Computed properties of Y8BiSb3S6 (P-6m2)

Y8BiSb3S6 was modelled from Y4As2Se3 (P-6m2; itself a randomly generated crystal) by replacing Se by S, then replacing As by Sb, then replacing 25% of the Sb by Bi in an ordered pattern.

Method
VASP relaxed the cell in PBEsol, with PBE PAW potentials (S, Y_sv, Sb, Bi_d), a 450 eV cutoff, Gaussian smearing of 0.02 eV. A copy was also relaxed with the machine-learned potential PET-OMat-S.

Computing times, on virtual CPUs of a shared server
Method | k-points | One run
PBEsol (VASP) | 3×3×3 | 4.4 min on 2 CPUs
r2SCAN (VASP) | 3×3×3 | 6.3 min on 4 CPUs
PET-OMat-S | n/a | under 1 s on 1 CPU
One run is the wall time to compute the 18-atom cell from scratch, at fixed geometry with those k-points, plus any analysis of its bands, orbitals and charges, which differs between methods.

The formation energy's elemental references include the S8 molecule.

Structure
data_Y8BiSb3S6
_symmetry_space_group_name_H-M 'P-6m2'
_symmetry_Int_Tables_number 187
_cell_length_a 8.349
_cell_length_b 8.349
_cell_length_c 7.938
_cell_angle_alpha 90
_cell_angle_beta 90
_cell_angle_gamma 120
loop_
_atom_site_label
_atom_site_fract_x
_atom_site_fract_y
_atom_site_fract_z
Bi1 0 0 0
Sb1 0 0 0.5
Sb2 0.6667 0.3333 0
Sb3 0.6667 0.3333 0.5
S1 0.2019 0.4038 0.2503
Y1 0.3254 0.1627 0.2522
Y2 0.3333 0.6667 0
Y3 0.3333 0.6667 0.5

Properties
Property | Method and value
Formation energy (eV/atom) | PBEsol gives −1.539, PET-OMat-S gives −1.484
Volume per atom (Å³) | PBEsol gives 26.63, PET-OMat-S gives 28.01

It has no band gap in PBEsol.

Stability
At 0 K, PET-OMat-S finds it unstable, with imaginary vibration at the zone centre (down to 47i cm⁻¹). Its PBEsol energy of mixing from Y4Sb2S3 and Y4Bi2S3 in the P-6m2 structure is +5 meV/atom.